Relaxed structures: Ta2Al3

Hydrostatic pressure was applied to Ta2Al3. The atoms and the lattice relaxed at each pressure.

Ta2Al3 (Cmcm), unstable to distortion according to a learned potential, relaxed in r2SCAN (VASP):
{"group": "Cmcm", "cell": {"a": 2.814, "b": 25.896, "c": 4.458}, "sites": [["Al", "4c", 0, 0.3252, 0.75], ["Al", "4c", 0, 0.3776, 0.25], ["Al", "4c", 0, 0.4757, 0.25], ["Ta", "4c", 0, 0.0756, 0.25], ["Ta", "4c", 0, 0.2198, 0.75]]}

Ta2Al3 (Cmcm), unstable to distortion according to a learned potential, relaxed in PBEsol (GPAW):
{"group": "Cmcm", "cell": {"a": 2.807, "b": 25.885, "c": 4.448}, "sites": [["Al", "4c", 0, 0.325, 0.75], ["Al", "4c", 0, 0.3775, 0.25], ["Al", "4c", 0, 0.4756, 0.25], ["Ta", "4c", 0, 0.0755, 0.25], ["Ta", "4c", 0, 0.2199, 0.75]]}

Ta2Al3 (Cmcm), at 5 GPa, relaxed in r2SCAN (VASP):
{"group": "Cmcm", "cell": {"a": 2.793, "b": 25.612, "c": 4.407}, "sites": [["Al", "4c", 0, 0.3252, 0.75], ["Al", "4c", 0, 0.3777, 0.25], ["Al", "4c", 0, 0.4758, 0.25], ["Ta", "4c", 0, 0.0756, 0.25], ["Ta", "4c", 0, 0.2195, 0.75]]}

Ta2Al3 (Cmcm), at 5 GPa, relaxed in PBEsol (GPAW):
{"group": "Cmcm", "cell": {"a": 2.785, "b": 25.601, "c": 4.396}, "sites": [["Al", "4c", 0, 0.3251, 0.75], ["Al", "4c", 0, 0.3776, 0.25], ["Al", "4c", 0, 0.4757, 0.25], ["Ta", "4c", 0, 0.0755, 0.25], ["Ta", "4c", 0, 0.2197, 0.75]]}

Ta2Al3 (Cmcm), at 10 GPa, relaxed in r2SCAN (VASP):
{"group": "Cmcm", "cell": {"a": 2.775, "b": 25.361, "c": 4.362}, "sites": [["Al", "4c", 0, 0.3253, 0.25], ["Al", "4c", 0, 0.3778, 0.75], ["Al", "4c", 0, 0.4758, 0.75], ["Ta", "4c", 0, 0.0757, 0.75], ["Ta", "4c", 0, 0.2193, 0.25]]}

Ta2Al3 (Cmcm), at 10 GPa, relaxed in PBEsol (GPAW):
{"group": "Cmcm", "cell": {"a": 2.766, "b": 25.35, "c": 4.351}, "sites": [["Al", "4c", 0, 0.3251, 0.75], ["Al", "4c", 0, 0.3776, 0.25], ["Al", "4c", 0, 0.4757, 0.25], ["Ta", "4c", 0, 0.0755, 0.25], ["Ta", "4c", 0, 0.2195, 0.75]]}

Ta2Al3 (Cmcm), at 15 GPa, relaxed in r2SCAN (VASP):
{"group": "Cmcm", "cell": {"a": 2.758, "b": 25.135, "c": 4.321}, "sites": [["Al", "4c", 0, 0.3253, 0.25], ["Al", "4c", 0, 0.3779, 0.75], ["Al", "4c", 0, 0.4758, 0.75], ["Ta", "4c", 0, 0.0757, 0.75], ["Ta", "4c", 0, 0.2191, 0.25]]}

Ta2Al3 (Cmcm), at 15 GPa, relaxed in PBEsol (GPAW):
{"group": "Cmcm", "cell": {"a": 2.749, "b": 25.125, "c": 4.31}, "sites": [["Al", "4c", 0, 0.3252, 0.75], ["Al", "4c", 0, 0.3777, 0.25], ["Al", "4c", 0, 0.4758, 0.25], ["Ta", "4c", 0, 0.0755, 0.25], ["Ta", "4c", 0, 0.2193, 0.75]]}

Ta2Al3 (Cmcm), at 20 GPa, relaxed in r2SCAN (VASP):
{"group": "Cmcm", "cell": {"a": 2.743, "b": 24.929, "c": 4.285}, "sites": [["Al", "4c", 0, 0.3253, 0.75], ["Al", "4c", 0, 0.378, 0.25], ["Al", "4c", 0, 0.4759, 0.25], ["Ta", "4c", 0, 0.0757, 0.25], ["Ta", "4c", 0, 0.2189, 0.75]]}

Ta2Al3 (Cmcm), at 20 GPa, relaxed in PBEsol (GPAW):
{"group": "Cmcm", "cell": {"a": 2.733, "b": 24.92, "c": 4.273}, "sites": [["Al", "4c", 0, 0.3252, 0.25], ["Al", "4c", 0, 0.3778, 0.75], ["Al", "4c", 0, 0.4758, 0.75], ["Ta", "4c", 0, 0.0755, 0.75], ["Ta", "4c", 0, 0.2192, 0.25]]}
